Relaxed structures: P-3m1 AgScSe2(10-12) on P21/m In6S7(001)

1 cell of AgScSe2(10-12) on 1 of In6S7(001), with [1-210] along [010]; the film is strained by +0.0% and −3.1% in the plane and +2.1% along its normal. The learned potential PET-MAD placed the film on the substrate, for up to three pairs of terminations. DFT then relaxed up to 6 Å on each side of the interface, with the rest of the substrate held and the rest of the film rigid, and the same atoms of each slab alone.

The interface (10 Ag, 24 In, 28 S, 10 Sc and 20 Se atoms), relaxed in r2SCAN+rVV10:
92
Lattice="3.8858 0 0 0 9.1297 0 0 0 71.68" pbc="T T F"
S 2.909 2.043 7.409
In 0.966 0.602 8.437
S 2.907 8.005 8.635
In 2.911 3.387 9.54
In 2.91 6.072 10.251
S 0.969 2.06 10.558
S 0.967 6.822 11.725
In 2.925 0.191 12.097
S 2.914 3.964 13.105
In 0.971 5.416 13.944
S 0.971 1.024 14.174
In 2.914 2.481 15.17
S 2.914 7.007 15.153
S 0.971 4.149 16.248
In 0.971 8.675 16.232
S 2.914 1.002 17.227
In 2.914 5.74 17.458
S 0.971 7.192 18.297
In 0.971 1.531 19.494
S 2.914 4.174 19.526
In 0.971 5.013 20.941
S 2.914 8.974 21.164
In 0.971 7.532 22.071
S 0.971 2.985 22.593
In 2.914 1.302 23.337
S 2.914 5.826 24.025
S 0.971 8.881 24.219
In 0.971 4.276 24.907
S 2.914 2.593 25.65
In 2.914 7.176 26.172
S 0.971 5.734 27.079
In 2.914 0.565 27.302
S 0.971 1.404 28.718
In 2.914 4.047 28.75
S 2.914 7.516 29.947
In 0.971 8.967 30.786
S 0.971 4.576 31.016
S 2.914 1.429 31.995
In 2.914 6.032 32.012
In 0.971 3.097 33.074
S 0.971 7.7 33.09
S 2.914 4.553 34.069
In 2.914 0.162 34.3
S 0.971 1.614 35.139
In 0.973 5.412 36.143
S 2.91 7.873 36.493
S 2.906 3.697 37.723
In 0.966 8.676 37.944
In 0.964 2.233 38.528
S 0.96 6.824 39.676
In 2.903 5.053 40.024
S 0.959 3.385 40.72
Se 2.9 0.21 42.004
Sc 0.957 7.584 42.359
Ag 2.9 2.849 42.53
Se 2.9 5.715 42.679
Se 0.956 2.513 44.527
Sc 2.899 0.65 44.743
Ag 0.948 5.238 44.748
Se 0.956 7.95 45.047
Se 2.896 4.837 46.878
Sc 0.954 2.977 47.169
Ag 2.898 7.544 47.171
Se 2.897 1.139 47.462
Se 0.953 7.143 49.276
Ag 0.955 0.744 49.573
Sc 2.896 5.307 49.571
Se 0.955 3.468 49.864
Se 2.896 0.343 51.679
Ag 2.898 3.074 51.976
Sc 0.954 7.636 51.974
Se 2.897 5.798 52.267
Se 0.953 2.673 54.081
Sc 2.896 0.837 54.376
Ag 0.955 5.404 54.378
Se 0.955 8.128 54.669
Se 2.896 5.002 56.484
Sc 0.954 3.166 56.779
Ag 2.898 7.733 56.781
Se 2.897 1.328 57.072
Se 0.953 7.332 58.886
Ag 0.955 0.933 59.184
Sc 2.896 5.496 59.181
Se 0.955 3.658 59.474
Se 2.896 0.576 61.256
Sc 0.953 7.841 61.611
Ag 2.883 3.282 61.771
Se 2.897 5.997 61.832
Sc 2.893 0.97 63.836
Ag 0.952 5.479 63.757
Se 0.952 2.836 63.972
Se 0.954 8.27 64.274

The strained slab of P-3m1 AgScSe2(10-12) alone (10 Ag, 10 Sc and 20 Se atoms), relaxed in r2SCAN+rVV10:
40
Lattice="3.8858 0 0 0 9.1297 0 0 0 35.84" pbc="T T F"
Se 2.844 0.248 6.844
Se 2.828 5.697 6.931
Sc 0.902 7.541 7.245
Ag 2.88 3.071 7.325
Se 0.909 2.527 9.263
Ag 1.618 5.227 9.27
Sc 2.845 0.662 9.509
Se 0.909 7.89 9.835
Se 2.908 4.847 11.636
Sc 0.947 3.005 11.916
Ag 2.891 7.572 11.918
Se 2.89 1.166 12.209
Se 0.946 7.171 14.024
Ag 0.948 0.772 14.321
Sc 2.889 5.335 14.319
Se 0.948 3.496 14.611
Se 2.889 0.371 16.426
Ag 2.891 3.102 16.723
Sc 0.947 7.664 16.721
Se 2.89 5.826 17.014
Se 0.946 2.7 18.829
Sc 2.889 0.864 19.124
Ag 0.948 5.431 19.126
Se 0.948 8.155 19.416
Se 2.889 5.03 21.231
Sc 0.947 3.194 21.526
Ag 2.891 7.761 21.528
Se 2.89 1.356 21.819
Se 0.946 7.36 23.634
Ag 0.948 0.961 23.931
Sc 2.889 5.524 23.929
Se 0.948 3.685 24.221
Se 2.889 0.603 26.003
Sc 0.946 7.869 26.358
Ag 2.876 3.31 26.518
Se 2.89 6.024 26.579
Ag 0.945 5.507 28.505
Sc 2.886 0.998 28.583
Se 0.945 2.864 28.719
Se 0.947 8.298 29.021
